Relaxed structures: amorphous SiO2/HfO2 with an oxide layer of 50% Li and 50% Ra

Each slab has the added oxide between SiO2 below and HfO2 above. Learned potentials melted, quenched and relaxed it. DFT then relaxed only its middle, for up to 12 steps.

A slab (Hf24Li4O102Ra4Si24), relaxed in r2SCAN:
158
Lattice="10.5 0 0 0 10.5 0 0 0 29" pbc="T T F"
O 8.869 8.301 5.441
O 10.175 5.834 5.562
O 0.759 0.532 5.698
O 0.396 3.266 5.744
O 6.502 7.397 5.688
O 6.655 10.052 5.691
O 6.299 2.237 5.827
O 8.28 4 5.842
O 0.887 8.255 6.002
Si 10.03 7.358 6.128
Si 7.415 8.677 6.085
Si 9.808 4.388 6.236
O 5.803 4.938 6.24
Si 6.811 3.659 6.434
Si 0.844 1.93 6.548
Si 6.358 0.833 6.672
Si 0.954 9.727 6.684
Si 6.037 6.415 6.883
O 2.39 1.992 7.111
O 4.859 0.7 7.388
O 2.43 9.941 7.352
O 4.779 7.23 7.525
O 7.738 0.859 7.57
O 10.222 1.77 7.748
O 9.678 7.114 7.692
O 7.6 8.695 7.727
O 10.159 9.803 7.706
Si 3.263 0.778 7.822
O 9.866 4.404 7.851
O 6.827 3.411 8.03
O 7.197 6.24 8.042
Si 9.21 0.554 8.217
Si 8.287 7.394 8.46
O 2.878 5.903 8.592
O 4.265 3.652 8.849
Si 3.914 7.117 8.868
O 1.531 3.742 9.095
Si 10.491 4.24 9.338
O 3.259 0.903 9.415
Si 5.872 3.474 9.351
Si 2.954 4.457 9.389
O 3.392 8.492 9.504
Li 5.422 0.56 9.687
O 9.162 0.553 9.843
O 5.105 6.756 9.917
O 6.078 2.128 10.132
O 7.86 7.225 10.068
O 9.616 3.133 10.166
O 6.521 4.686 10.306
O 10.479 5.556 10.258
Si 6.517 6.299 10.545
O 0.992 1.419 10.696
Si 9.907 1.688 10.791
Si 2.471 0.897 10.859
O 3.147 4.612 10.961
Si 3.668 8.963 11.049
O 4.916 10.025 11.215
O 2.293 9.816 11.303
Li 0.359 9.313 11.592
Li 6.94 2.588 11.705
Si 10.435 6.099 11.848
O 3.478 1.574 11.878
O 10.317 7.682 11.878
O 6.229 6.634 12.14
O 3.749 7.751 12.08
O 9.444 1.555 12.318
Si 4.771 0.749 12.479
Si 2.664 4.741 12.524
O 1.489 5.907 12.495
O 9.385 5.373 12.798
O 5.956 1.678 12.869
Si 4.78 6.805 12.946
O 4.017 5.415 13.215
Li 1.373 7.844 13.246
O 2.172 3.493 13.304
O 0.174 9.806 13.389
Si 9.571 0.501 13.641
O 4.318 10.305 13.694
O 8.116 10.457 13.926
Ra 8.199 7.862 14.075
O 5.065 7.484 14.36
Ra 0.075 3.885 14.762
O 10.349 1.182 14.907
O 2.159 8.375 14.904
Hf 4.001 9.189 15.244
Ra 6.48 1.505 15.541
Hf 0.867 9.916 15.493
O 2.799 0.156 16.005
O 8.377 3.211 16.082
O 9.823 8.773 16.05
O 5.817 9.304 16.103
Ra 4.511 5.901 16.723
O 4.374 3.529 17.255
O 10.402 4.771 17.494
O 7.225 5.398 17.608
O 0.755 10.337 17.565
O 7.742 0.026 17.689
Hf 8.535 3.892 17.823
O 3.855 8.796 17.781
O 4.714 0.875 18.013
Hf 9.498 9.163 18.033
Hf 2.771 0.105 18.069
Hf 6.06 9.263 18.089
O 7.717 8.041 18.34
O 6.825 2.645 18.622
O 2.464 6.543 18.749
Hf 4.763 2.712 18.841
O 10.406 7.668 18.826
O 2.494 1.893 19.024
Hf 0.505 5.85 19.045
O 9.507 2.388 19.069
O 5.448 7.502 19.204
Hf 7.782 1.037 19.399
Hf 7.154 6.283 19.356
Hf 3.518 7.851 19.642
Hf 0.824 2.505 19.833
O 1.722 4.294 19.823
O 9.074 5.17 19.777
O 2.442 9.584 19.832
O 9.274 10.225 19.849
O 6.116 10.29 19.847
O 5.743 4.827 19.856
O 0.489 0.99 21.457
O 3.992 0.985 21.456
O 7.497 0.989 21.46
O 0.492 6.241 21.469
O 3.994 6.236 21.465
O 7.5 6.238 21.464
O 0.496 3.713 21.664
O 3.992 3.709 21.654
O 7.497 3.712 21.659
O 0.496 8.96 21.656
O 3.997 8.958 21.651
O 7.5 8.961 21.654
Hf 5.745 4.827 21.945
Hf 2.247 10.075 21.936
Hf 5.748 10.076 21.939
Hf 9.248 10.08 21.942
Hf 2.245 4.827 21.952
Hf 9.246 4.83 21.953
Hf 0.494 2.238 23.047
Hf 3.993 2.238 23.042
Hf 7.495 2.24 23.046
Hf 3.998 7.492 23.046
Hf 7.499 7.492 23.047
Hf 0.497 7.494 23.051
O 2.242 0.945 23.407
O 5.744 0.945 23.412
O 9.244 0.947 23.417
O 2.247 6.199 23.423
O 5.75 6.196 23.417
O 9.246 6.2 23.427
O 2.246 3.386 23.479
O 5.741 3.387 23.469
O 9.244 3.389 23.479
O 2.25 8.641 23.47
O 5.748 8.639 23.468
O 9.248 8.643 23.474

A slab (Hf24Li4O102Ra4Si24), relaxed in r2SCAN:
158
Lattice="10.5 0 0 0 10.5 0 0 0 29" pbc="T T F"
O 4.819 0.511 5.373
O 2.461 5.691 5.536
O 5.513 8.206 5.524
O 1.726 8.403 5.64
O 7.354 10.024 5.64
O 10.147 10.12 5.613
O 2.208 0.648 5.701
O 3.628 3.132 5.727
O 5.112 5.533 5.713
O 7.657 6.452 5.678
O 10.402 6.494 5.907
Si 3.611 1.467 6.049
Si 5.764 9.775 5.968
Si 3.704 4.766 6.139
Si 6.106 6.777 6.116
Si 1.202 9.896 6.119
Si 1.471 6.856 6.174
Si 8.765 9.824 6.457
Si 8.962 6.721 6.648
O 8.879 8.307 7.053
O 8.666 0.412 7.647
O 3.866 1.414 7.65
O 5.441 9.821 7.575
O 6.324 6.992 7.722
O 1.096 9.805 7.724
O 8.414 3.063 7.795
O 3.632 4.993 7.76
O 1.766 6.825 7.783
O 8.94 5.704 7.928
Si 7.987 1.631 8.444
Si 5.03 0.634 8.466
O 6.371 1.542 8.517
Si 3.048 6.274 8.604
Si 8.961 4.293 8.725
O 4.09 7.516 8.803
O 1.194 1.558 9.079
O 0.04 3.918 9.085
Si 5.638 7.333 9.147
Si 1.082 10.443 9.173
Li 4.022 3.795 9.9
O 4.585 0.487 9.967
O 8.462 1.525 9.982
Si 0.896 2.865 10.006
O 2.308 9.773 9.953
O 10.274 9.942 9.983
O 8.081 4.373 10.076
O 2.841 5.68 10.056
O 5.807 6.035 10.132
O 6.024 8.604 10.091
O 2.219 3.517 10.637
O 0.081 2.281 11.303
Si 4.723 1.012 11.523
Si 9.092 1.644 11.453
Si 10.155 9.448 11.524
Si 2.588 9.723 11.539
Si 2.439 5.037 11.648
O 9.632 7.925 11.56
Si 5.38 8.797 11.608
O 5.052 2.53 11.692
Si 8.084 4.349 11.694
O 3.75 8.606 11.712
Si 5.588 6 11.753
O 1.219 6.199 11.811
O 3.179 0.651 12.05
O 4.105 5.529 12.128
O 5.713 10.298 12.134
O 9.229 0.172 12.183
O 9.277 5.287 12.214
O 8.252 2.808 12.252
O 6.699 4.941 12.324
O 1.141 9.478 12.251
Si 10.255 6.616 12.401
O 5.935 7.476 12.4
Li 2.239 2.31 12.966
O 2.296 4.205 13.043
O 10.248 7.025 13.92
Ra 4.689 3.635 14.343
O 2.91 1.848 14.716
Ra 2.342 6.937 14.703
O 3.651 9.325 14.964
Li 10.311 10.444 15.319
Ra 8.913 5.346 15.401
Li 1.517 3.19 15.505
Hf 2.675 0.242 15.812
O 0.995 9.159 15.834
O 0.882 5.023 15.88
O 0.612 1.408 16
O 5.295 5.745 15.958
Ra 5.765 8.666 16.412
O 4.272 0.523 17.196
O 7.384 6.62 17.449
O 7.149 0.264 17.46
O 4.699 3.377 17.511
O 7.219 3.426 17.498
O 10.065 6.898 17.536
O 2.024 3.408 17.636
O 9.949 3.558 17.619
O 2.175 6.962 17.552
Hf 5.957 5.095 17.682
Hf 0.816 8.559 17.711
O 1.798 10.498 17.819
Hf 0.659 1.88 17.918
Hf 0.752 5.198 17.864
Hf 5.85 1.763 17.979
O 9.602 9.103 18.583
O 4.346 8.716 18.8
O 4.465 5.434 19.003
Hf 8.516 6.965 19.038
O 9.56 1.531 19.073
Hf 3.349 3.487 19.123
Hf 8.546 3.52 19.124
Hf 8.226 10.427 19.137
Hf 3.335 10.487 19.132
Hf 3.309 7.069 19.214
O 9.682 5.257 19.367
O 4.485 1.685 19.476
O 1.956 1.788 19.608
O 7.101 1.784 19.624
O 1.996 5.189 19.586
O 7.169 5.166 19.573
O 1.87 8.661 19.599
O 7.278 8.656 19.632
O 3.093 3.462 21.246
O 3.089 6.961 21.245
O 3.095 10.476 21.247
O 8.346 3.463 21.264
O 8.341 6.966 21.263
O 8.35 10.473 21.264
O 0.561 6.962 21.447
O 5.815 6.967 21.45
O 0.564 3.463 21.45
O 5.82 3.465 21.456
O 0.567 10.464 21.452
O 5.821 10.468 21.455
Hf 1.681 1.715 21.732
Hf 6.935 1.716 21.749
Hf 1.677 5.213 21.73
Hf 6.931 5.215 21.746
Hf 1.676 8.713 21.728
Hf 6.93 8.716 21.747
Hf 4.34 3.464 22.837
Hf 9.598 3.46 22.847
Hf 4.339 6.964 22.834
Hf 9.595 6.961 22.846
Hf 4.343 10.468 22.835
Hf 9.6 10.463 22.847
O 3.05 1.719 23.207
O 8.304 1.715 23.225
O 3.046 5.216 23.203
O 8.3 5.214 23.22
O 3.047 8.717 23.197
O 8.301 8.715 23.22
O 0.247 1.712 23.267
O 5.49 1.715 23.269
O 0.243 5.212 23.264
O 5.486 5.218 23.264
O 0.243 8.709 23.262
O 5.485 8.715 23.265

A slab (Hf24Li4O102Ra4Si24), relaxed in r2SCAN:
158
Lattice="10.5 0 0 0 10.5 0 0 0 29" pbc="T T F"
O 3.666 2.724 5.546
O 3.032 5.545 5.47
O 1.016 7.548 5.504
O 10.329 9.98 5.695
O 8.821 7.913 5.771
O 4.324 0.111 5.931
O 6.169 8.656 5.895
O 1.853 0.997 6.078
O 6.963 6.157 6.135
O 3.54 8.05 6.132
O 9.912 2.078 6.191
Si 3.625 4.202 6.236
Si 2.386 6.914 6.152
Si 10.304 8.427 6.173
Si 3.38 1.358 6.398
Si 7.364 7.682 6.438
Si 0.332 0.782 6.513
Si 4.714 9.126 6.476
O 7.902 3.769 6.623
O 5.187 4.408 6.603
O 10.488 4.592 6.915
Si 6.7 4.818 6.981
Si 9.413 3.357 7.058
O 2.556 3.998 7.459
O 1.871 6.428 7.635
O 10.494 8.426 7.803
Si 1.29 4.928 7.871
O 3.558 1.579 8.005
O 7.48 7.823 8.038
O 0.295 0.471 8.117
O 4.841 9.188 8.077
O 9.469 2.91 8.619
O 6.757 5.049 8.592
Si 10.331 9.633 8.892
Si 4.49 2.018 9.218
O 4.723 3.605 9.219
O 8.743 9.772 9.247
O 5.66 0.895 9.285
O 0.817 4.629 9.396
Si 7.729 8.53 9.477
Si 5.131 9.854 9.505
Si 10.475 3.282 9.838
Si 5.951 4.439 9.915
O 6.346 9.03 10.154
O 0.618 9.293 10.23
O 1.166 2.266 10.264
O 2.072 6.992 10.352
O 3.831 9.752 10.472
O 3.781 1.825 10.626
O 8.308 7.528 10.585
O 7.119 3.656 10.706
O 5.092 5.163 11.12
Li 1.79 5.41 11.059
Si 1.21 8.023 11.116
O 9.686 3.556 11.182
Si 2.409 2.276 11.298
O 2.738 3.773 11.879
Si 8.249 3.939 11.853
Si 3.099 10.049 11.9
Si 8.884 7.108 12.036
O 10.487 7.291 11.965
O 2.242 0.957 12.241
O 8.421 5.552 12.166
O 2.052 8.876 12.248
Si 4.078 4.731 12.395
Li 4.655 7.477 12.521
O 3.441 6.071 12.914
O 4.144 10.043 13.105
O 8.03 3.193 13.21
O 8.403 7.821 13.415
O 4.88 3.888 13.527
Li 5.716 0.515 13.574
O 5.845 7.569 13.922
O 7.133 10.054 14.071
Si 7.096 8.486 14.342
Hf 3.063 0.344 14.735
O 4.628 1.612 14.822
O 1.326 1.05 14.894
Ra 8.957 1.446 14.935
Ra 8.198 5.314 14.968
Si 4.863 3.209 15.068
Ra 3.883 6.582 15.531
Li 1.501 2.874 15.616
O 6.306 3.568 15.732
O 10.275 3.718 15.75
O 3.529 3.782 15.825
O 3.143 9.201 15.771
O 7.416 8.184 15.953
Ra 0.037 8.917 16.731
O 8.477 2.482 17.484
O 8.409 10.263 17.534
O 1.798 0.036 17.637
O 1.619 2.639 17.591
O 1.547 5.121 17.625
O 5.147 5.142 17.639
O 8.494 5.057 17.607
O 5.194 10.434 17.571
Hf 10.301 3.731 17.706
O 5.005 2.606 17.776
Hf 6.754 9.113 17.792
Hf 3.4 9.337 17.836
Hf 6.792 3.606 17.902
O 4.919 7.892 17.934
Hf 3.292 3.753 17.996
O 2.279 7.747 18.149
O 10.171 7.346 18.726
O 7.123 7.491 18.978
Hf 8.628 1.032 19.126
Hf 1.48 1.208 19.195
Hf 5.092 1.193 19.234
O 10.256 2.305 19.233
Hf 8.65 6.218 19.23
Hf 1.414 6.326 19.169
Hf 5.279 6.333 19.163
O 6.87 2.243 19.423
O 3.276 2.337 19.501
O 6.821 4.97 19.637
O 3.372 5.267 19.575
O 6.807 10.193 19.628
O 10.315 4.95 19.657
O 3.454 10.229 19.672
O 10.336 10.343 19.671
O 1.59 0.926 21.313
O 5.097 0.928 21.308
O 8.6 0.922 21.317
O 1.587 6.173 21.313
O 5.096 6.173 21.309
O 8.592 6.172 21.313
O 1.591 3.648 21.502
O 8.591 3.644 21.502
O 5.094 3.651 21.502
O 1.595 8.901 21.505
O 5.099 8.903 21.493
O 8.601 8.898 21.504
Hf 3.341 4.769 21.795
Hf 6.845 4.769 21.796
Hf 10.34 4.768 21.795
Hf 3.348 10.02 21.791
Hf 6.851 10.02 21.791
Hf 10.348 10.021 21.802
Hf 1.593 2.184 22.894
Hf 5.095 2.186 22.891
Hf 8.593 2.184 22.898
Hf 1.592 7.435 22.893
Hf 5.095 7.438 22.886
Hf 8.594 7.433 22.895
O 3.349 0.896 23.259
O 6.845 0.897 23.261
O 10.348 0.895 23.274
O 3.342 3.337 23.322
O 6.843 3.338 23.326
O 10.341 3.336 23.322
O 3.342 6.148 23.259
O 6.845 6.147 23.265
O 10.342 6.144 23.265
O 3.348 8.587 23.316
O 6.843 8.588 23.317
O 10.345 8.585 23.329

A slab (Hf24Li4O102Ra4Si24), relaxed in r2SCAN:
158
Lattice="10.5 0 0 0 10.5 0 0 0 29" pbc="T T F"
O 9.397 2.346 5.337
O 8.346 4.826 5.344
O 0.727 4.237 5.371
Si 9.644 3.925 5.739
O 1.41 1.772 5.807
O 10.32 10.194 5.828
O 3.377 3.662 6.014
O 6.551 6.678 5.951
Si 10.37 1.303 6.123
Si 1.814 3.294 6.217
O 2.364 9.515 6.332
Si 7.235 5.285 6.461
O 6.019 4.172 6.606
O 4.699 8.564 6.556
Si 0.819 9.331 6.783
O 4.219 6.012 6.876
Si 5.361 7.169 6.943
Si 4.443 4.417 6.998
O 0.429 7.787 7.111
O 9.6 4.135 7.326
Si 3.451 9.07 7.46
O 9.992 1.498 7.705
O 1.483 3.366 7.815
O 7.773 5.666 7.97
O 2.749 7.837 8.298
O 0.869 9.965 8.283
Si 0.24 4.218 8.444
O 4.112 3.984 8.523
Si 1.226 7.245 8.46
O 5.928 7.349 8.471
O 4.053 10.207 8.463
O 0.948 5.666 8.556
Si 10.428 0.563 8.958
Si 7.29 6.743 9.05
O 8.493 7.797 9.099
O 9.21 10.283 9.596
O 4.884 1.831 9.847
O 10.092 3.769 9.84
Si 4.182 0.368 9.956
Si 4.22 3.334 9.976
O 0.79 7.738 9.953
O 0.617 1.46 10.056
Si 8.557 8.968 10.182
O 7.516 3.798 10.481
O 2.703 3.205 10.561
O 6.939 6.258 10.561
O 7.076 9.423 10.559
O 2.795 0.636 10.742
Si 1.825 1.914 11.036
Si 8.995 3.392 10.992
O 5.044 4.308 10.968
O 4.745 9.881 11.142
Si 6.558 4.818 11.296
O 8.791 1.83 11.414
Si 0.435 8.127 11.492
O 9.312 8.389 11.466
Si 6.202 9.658 11.908
O 1.164 9.4 12.035
Li 2.908 9.752 12.034
Li 10.496 0.399 12.066
O 9.457 4.204 12.284
Li 7.638 7.075 12.444
O 1.221 2.127 12.481
O 0.661 6.875 12.512
O 6.616 0.618 12.553
Li 0.802 4.053 12.704
Si 8.117 1.259 12.817
O 6.849 5.029 12.844
O 6.251 8.442 12.911
O 9.157 0.208 13.369
O 7.909 2.498 13.859
Si 10.465 6.535 13.938
O 8.84 6.57 13.9
Hf 8.548 4.458 14.202
O 0.331 5.008 14.315
Ra 0.223 1.365 15.086
O 0.406 7.509 15.182
O 3.091 1.755 15.277
Ra 5.688 2.417 15.448
Ra 6.471 7.656 15.427
O 7.178 4.964 15.596
O 9.333 3.693 16.061
Si 3.23 0.488 16.222
O 4.701 10.268 16.189
O 1.87 10.119 16.251
O 8.951 8.999 16.385
Si 10.031 7.809 16.52
Ra 1.623 4.833 16.908
O 9.491 6.41 17.228
Hf 8.217 4.672 17.398
O 3.732 3.487 17.724
O 0.523 8.225 17.73
O 6.545 3.517 17.791
O 3.25 0.898 17.898
O 6.839 0.872 17.873
O 3.665 6.226 17.871
O 6.731 8.837 17.89
O 10.27 0.611 17.984
O 6.697 6.108 17.958
O 3.343 8.907 18.149
Hf 8.42 10.078 18.152
Hf 5.082 9.976 18.331
Hf 5.055 4.845 18.436
Hf 1.599 9.923 18.378
O 1.391 3.184 19.039
O 8.768 3.276 18.954
Hf 6.813 2.233 19.419
Hf 3.274 2.349 19.371
O 8.732 8.609 19.444
Hf 10.319 2.067 19.481
Hf 10.386 7.228 19.539
Hf 3.316 7.401 19.492
Hf 6.91 7.423 19.477
O 5.088 0.861 19.837
O 1.524 6.054 19.828
O 5.149 8.545 19.782
O 1.608 0.823 19.934
O 8.48 0.846 19.915
O 5.065 3.38 19.884
O 8.624 6.101 19.935
O 1.498 8.596 19.901
O 5.085 6.086 20.026
O 3.325 1.983 21.58
O 6.825 1.985 21.581
O 10.319 1.987 21.582
O 3.324 7.235 21.592
O 6.826 7.237 21.593
O 10.318 7.238 21.595
O 3.327 4.71 21.784
O 6.829 4.71 21.785
O 10.327 4.712 21.788
O 3.326 9.956 21.778
O 6.828 9.957 21.781
O 10.326 9.958 21.781
Hf 1.576 0.572 22.063
Hf 5.078 0.571 22.063
Hf 8.576 0.575 22.066
Hf 1.577 5.824 22.077
Hf 5.079 5.823 22.077
Hf 8.577 5.827 22.081
Hf 3.327 3.234 23.166
Hf 6.828 3.234 23.169
Hf 10.327 3.235 23.169
Hf 3.327 8.49 23.172
Hf 6.827 8.489 23.175
Hf 10.326 8.491 23.176
O 1.576 1.942 23.534
O 5.077 1.94 23.535
O 8.575 1.942 23.541
O 1.574 7.195 23.547
O 5.076 7.194 23.549
O 1.58 4.382 23.6
O 5.077 4.381 23.599
O 8.579 4.383 23.601
O 8.574 7.195 23.555
O 1.578 9.637 23.594
O 5.076 9.637 23.595
O 8.577 9.638 23.597

A slab (Hf24Li4O102Ra4Si24), relaxed in r2SCAN:
158
Lattice="10.5 0 0 0 10.5 0 0 0 29" pbc="T T F"
O 9.19 0.723 5.371
O 6.332 1.3 5.35
O 3.861 0.31 5.514
O 1.359 10.039 5.597
O 3.289 8.157 5.777
O 3.444 5.372 5.93
Si 7.74 1.018 6.125
Si 10.483 0.13 6.242
Si 4.929 1.329 6.204
Si 2.856 9.693 6.16
O 4.402 2.863 6.284
Si 3.821 6.833 6.556
O 5.456 6.79 6.574
O 7.414 4.981 6.843
O 1.947 3.514 6.929
Si 3.469 4.04 6.879
O 8.003 7.577 6.939
O 7.447 10.14 6.906
O 0.426 1.409 7.112
O 7.867 2.301 7.111
O 9.841 3.925 7.077
O 9.927 9.384 7.115
Si 6.879 6.454 7.268
Si 0.567 2.962 7.503
Si 8.284 3.799 7.539
Si 8.409 9.022 7.544
O 5.157 0.792 7.738
O 3.045 9.826 7.79
O 3.082 6.84 8.035
O 3.98 4.497 8.384
O 5.314 8.679 8.558
Si 4.472 10.071 8.563
O 6.716 6.516 8.887
O 0.556 2.949 9.122
O 8.104 3.951 9.131
O 8.279 9.181 9.136
Si 3.446 5.781 9.233
Si 5.738 7.54 9.636
O 4.299 10.355 10.145
O 4.526 6.609 10.168
O 2.428 5.237 10.32
O 2.45 1.682 10.351
Si 0.962 2.288 10.514
O 7.858 1.902 10.597
Si 7.59 3.513 10.573
Si 8.067 8.853 10.715
O 10.407 1.113 10.911
O 6.029 3.815 10.928
O 6.479 8.317 10.877
Si 3.54 0.863 11.197
O 0.12 5.949 11.176
O 8.966 7.732 11.343
Si 8.915 1.127 11.541
O 0.982 3.437 11.64
Si 1.372 5.03 11.59
O 8.242 10.156 11.654
O 4.725 1.77 11.788
O 8.503 4.131 11.767
O 1.003 8.41 11.859
Li 4.971 8.999 11.995
Li 3.648 6.071 12.115
Si 10.344 7.259 12.12
Si 5.412 3.157 12.336
O 2.81 10.426 12.289
O 3.609 7.968 12.509
Si 2.296 8.876 12.77
O 1.984 5.542 12.942
O 9.011 1.825 13.009
O 4.402 4.202 13.059
O 6.768 2.961 13.248
Si 8.387 3.375 13.232
O 10.082 6.964 13.659
Li 0.264 5.218 14.333
O 1.866 8.996 14.306
O 4.39 2.005 14.426
O 9.036 4.14 14.432
Si 4.16 3.557 14.714
Ra 6.892 0.574 14.868
Li 0.118 8.38 14.939
Ra 7.62 6.833 14.972
Ra 1.887 1.181 15.104
Ra 3.541 6.815 15.11
O 2.662 3.929 15.268
O 5.367 4.344 15.458
O 5.617 8.761 15.482
O 9.007 9.177 15.469
O 0.349 5.17 17.099
O 7.398 2.635 17.221
O 0.407 2.655 17.193
O 7.479 5.174 17.185
O 0.497 7.929 17.227
O 3.689 10.434 17.18
O 0.534 10.455 17.212
O 3.897 2.695 17.317
O 3.856 5.227 17.34
O 7.293 10.391 17.262
O 3.744 7.92 17.422
O 7.406 7.875 17.367
Hf 9.134 9.243 17.439
Hf 2.15 4.013 17.545
Hf 5.655 4.003 17.53
Hf 5.573 9.128 17.489
Hf 9.162 3.962 17.595
Hf 2.105 9.253 17.833
Hf 0.378 1.345 18.791
Hf 3.879 1.326 18.797
Hf 7.33 1.299 18.783
Hf 7.425 6.54 18.845
Hf 0.364 6.572 18.764
O 9.138 0.246 18.906
Hf 3.888 6.53 18.89
O 5.558 0.18 18.956
O 2.067 5.431 19.019
O 5.685 5.414 19.009
O 9.174 5.385 19.04
O 2.116 0.199 19.214
O 2.106 2.744 19.204
O 5.654 2.709 19.231
O 9.158 2.744 19.224
O 5.613 7.924 19.236
O 9.186 7.939 19.218
O 2.083 7.93 19.346
O 0.382 1.562 20.934
O 3.878 1.563 20.936
O 7.381 1.562 20.936
O 0.382 6.813 20.939
O 3.879 6.812 20.94
O 7.378 6.814 20.939
O 0.379 4.084 21.127
O 3.88 4.085 21.132
O 7.38 4.085 21.13
O 0.38 9.334 21.13
O 3.883 9.337 21.129
O 7.379 9.334 21.133
Hf 2.129 2.966 21.42
Hf 5.63 2.967 21.42
Hf 9.13 2.966 21.42
Hf 2.131 8.217 21.423
Hf 5.629 8.215 21.426
Hf 9.13 8.216 21.424
Hf 0.381 0.301 22.516
Hf 3.881 0.301 22.517
Hf 7.381 0.3 22.518
Hf 0.38 5.55 22.518
Hf 3.879 5.551 22.521
Hf 7.38 5.55 22.519
O 2.129 1.59 22.892
O 5.631 1.585 22.887
O 9.13 1.586 22.889
O 2.127 4.399 22.947
O 5.631 4.395 22.949
O 9.13 4.397 22.947
O 2.13 6.841 22.895
O 5.627 6.836 22.895
O 9.13 6.837 22.893
O 2.131 9.651 22.946
O 5.629 9.645 22.954
O 9.131 9.647 22.95

A slab (Hf24Li4O102Ra4Si24), relaxed in r2SCAN:
158
Lattice="10.5 0 0 0 10.5 0 0 0 29" pbc="T T F"
O 3.067 4.83 5.442
O 4.667 7.1 5.51
O 5.625 4.54 5.562
O 2.52 8.545 5.637
O 5.421 1.825 5.823
O 1.335 2.779 5.852
O 0.708 10.421 5.895
Si 4.436 5.567 5.956
O 0.04 7.7 5.972
O 4.965 9.688 5.955
O 9.241 5.176 6.083
Si 4.02 8.399 6.247
O 3.071 0.876 6.343
O 7.597 3.036 6.321
Si 5.995 3.208 6.427
Si 1.106 8.886 6.355
Si 1.522 1.25 6.457
Si 2.011 4.146 6.484
Si 4.64 0.647 6.589
Si 10.241 6.297 6.75
O 1.077 5.396 6.938
Si 8.636 4.002 7.052
O 4.352 5.691 7.577
O 9.753 3.099 7.793
O 2.792 3.655 7.837
O 3.855 8.33 7.876
O 1.115 1.322 8.002
O 5.402 3.393 7.951
O 1.316 8.785 7.981
O 5.012 0.699 8.173
O 7.817 4.798 8.208
O 9.558 6.74 8.169
Si 4.153 4.334 8.436
Si 10.461 2.067 8.811
Si 2.661 8.774 8.899
Si 8.626 5.834 9.138
O 9.458 0.886 9.265
O 3.071 10.165 9.623
Si 4.607 0.2 9.661
Li 6.291 2.72 9.852
O 4.363 4.45 10.006
O 2.427 7.608 9.968
O 0.558 2.903 10.078
O 9.587 5.04 10.105
O 7.584 6.62 10.088
O 5.547 9.459 10.111
Si 8.681 0.878 10.716
O 4.838 1.432 10.729
O 7.666 2.069 10.76
Si 0.273 4.292 10.849
O 1.603 5.205 10.769
O 7.972 9.901 10.992
Si 2.192 6.655 11.251
Si 6.507 9.403 11.424
Si 4.477 4.849 11.598
Si 7.162 6.461 11.651
O 9.941 0.86 11.767
O 3.706 6.288 11.845
O 6.057 5.28 11.859
O 6.566 7.909 12.07
Si 5.032 1.311 12.404
O 10.265 4.165 12.382
O 1.414 7.387 12.414
O 4.001 3.603 12.483
Li 0.534 8.937 12.534
O 8.445 6.177 12.624
O 5.761 10.293 12.56
O 6.175 2.216 13.107
O 3.649 1.132 13.178
Si 10.11 0.855 13.368
Si 9.242 4.941 13.382
Li 2.593 6.75 13.741
O 0.852 1.746 13.786
O 8.018 3.978 13.854
O 10.214 9.862 13.875
O 8.674 1.446 14
Hf 2.592 2.828 13.957
Si 7.417 2.472 14.106
O 2.518 4.88 14.114
O 10.043 5.51 14.657
Ra 4.454 9.757 15.33
O 3.843 2.604 15.434
Ra 5.276 5.037 15.377
Ra 9.034 8.057 15.475
O 6.855 2.51 15.622
O 2.521 7.151 15.603
Hf 1.365 5.263 15.709
O 1.423 3.271 15.867
O 6.381 7.883 15.996
Ra 9.722 2.021 16.667
O 7.575 0.366 17.277
Hf 2.961 2.632 17.301
O 2.751 4.906 17.254
O 7.818 5.759 17.363
O 0.706 6.254 17.427
O 4.501 1.014 17.509
O 1.563 1.127 17.493
Hf 6.338 1.984 17.578
Hf 2.643 7.305 17.612
O 4.668 6.476 17.697
O 4.993 3.571 17.762
O 3.724 8.979 17.772
Hf 6.581 7.3 17.867
O 8.498 8.342 18.145
O 1.147 8.632 18.305
O 7.642 3.036 18.527
O 10.112 3.783 18.503
Li 10.148 7.476 18.508
Hf 8.304 4.797 19.028
Hf 4.368 4.96 19.047
Hf 7.922 10.005 19.038
Hf 1.144 10.413 19.015
Hf 1.097 4.884 19.055
Hf 4.594 10.179 19.088
O 2.704 3.512 19.218
O 6.166 8.838 19.159
O 9.749 0.498 19.401
O 6.266 0.901 19.518
O 6.337 5.797 19.549
O 2.75 6.27 19.539
O 2.887 0.61 19.688
O 9.866 6.054 19.667
O 1.059 4.854 21.224
O 4.556 4.852 21.226
O 8.056 4.853 21.224
O 1.058 10.104 21.223
O 4.556 10.102 21.224
O 8.058 10.103 21.221
O 1.059 2.131 21.417
O 4.559 2.13 21.418
O 8.057 2.13 21.417
O 1.059 7.38 21.418
O 4.558 7.379 21.421
O 8.059 7.379 21.417
Hf 2.808 1.017 21.708
Hf 6.307 1.017 21.707
Hf 9.808 1.018 21.706
Hf 2.807 6.266 21.71
Hf 6.308 6.266 21.709
Hf 9.809 6.267 21.708
Hf 1.059 3.602 22.807
Hf 4.558 3.602 22.808
Hf 8.058 3.602 22.808
Hf 1.058 8.854 22.808
Hf 4.559 8.852 22.808
Hf 8.059 8.852 22.805
O 2.809 2.455 23.232
O 6.308 2.456 23.232
O 9.807 2.455 23.231
O 2.805 4.897 23.184
O 6.308 4.898 23.183
O 9.808 4.896 23.181
O 2.808 7.706 23.233
O 6.31 7.707 23.231
O 9.808 7.705 23.233
O 2.806 10.147 23.181
O 6.309 10.148 23.18
O 9.806 10.146 23.178
